Relaxed point defects in Sc3C8Zr6 (P-3m1)

Each is one defect in a periodic cell, named by the atoms that it adds and removes. Nearby atoms may have rearranged, and its site needn't be the most stable one. Unless it was free, the lattice is the bulk crystal's, which may come from another functional.

One interstitial He atom (C32HeSc12Zr24), relaxed in r2SCAN with the lattice free:
69
Lattice="3.3386 5.7829 0.0004 0 -11.5657 -0.0008 0 23.1298 -24.6387" pbc="T T T"
C 0.004 13.494 -23.261
C 1.673 16.386 -23.26
C 0.004 19.277 -23.261
C 1.673 22.169 -23.26
Zr 0.004 9.639 -21.981
Zr 1.673 12.531 -21.981
Zr 0.004 15.422 -21.979
Zr 1.673 18.313 -21.98
C 0.004 11.567 -20.568
C 1.673 14.458 -20.569
C 0.004 17.349 -20.568
C 1.674 20.241 -20.568
Zr 0.004 7.711 -19.259
Zr 1.671 10.604 -19.258
Zr 0.004 13.491 -19.258
Zr 1.676 16.387 -19.258
C 0.004 9.638 -17.847
C 1.674 12.53 -17.847
C 0.004 15.422 -17.846
C 1.673 18.313 -17.847
Zr 0.004 5.778 -16.567
Zr 1.678 8.678 -16.567
Zr 1.668 14.461 -16.567
Zr 0.004 11.566 -16.54
C 0.004 7.711 -15.13
C 1.67 10.604 -15.081
C 0.004 13.49 -15.08
C 1.676 16.387 -15.081
Sc 1.628 6.773 -13.996
Sc 0.004 9.586 -13.997
Sc 1.718 12.556 -13.996
Sc 0.004 3.856 -13.928
He 0.004 0.006 -11.72
Sc 0.004 1.987 -10.659
Sc 1.625 4.795 -10.659
Sc 0.004 7.714 -10.72
Sc 1.721 10.577 -10.659
C 0.004 -1.922 -9.572
C 1.671 0.966 -9.572
C 1.676 6.749 -9.572
C 0.004 3.859 -9.53
Zr 0.004 0.003 -8.116
Zr 1.679 2.891 -8.091
Zr 0.004 5.793 -8.091
Zr 1.668 8.674 -8.09
C 0.004 -3.852 -6.808
C 1.674 -0.961 -6.808
C 0.004 1.931 -6.808
C 1.673 4.822 -6.808
Zr 0.004 -1.922 -5.398
Zr 1.671 0.966 -5.398
Zr 0.004 3.858 -5.398
Zr 1.676 6.748 -5.398
C 0.004 -5.78 -4.087
C 1.673 -2.889 -4.087
C 0.004 0.003 -4.088
C 1.674 2.894 -4.086
Zr 0.004 -3.852 -2.677
Zr 1.674 -0.961 -2.675
Zr 0.004 1.931 -2.675
Zr 1.673 4.822 -2.675
C 0.004 -7.708 -1.395
C 1.673 -4.816 -1.395
C 0.004 -1.925 -1.395
C 1.673 0.967 -1.395
Sc 0.004 -5.78 -0.008
Sc 1.673 -2.889 -0.008
Sc 0.004 0.003 -0.008
Sc 1.673 2.894 -0.008
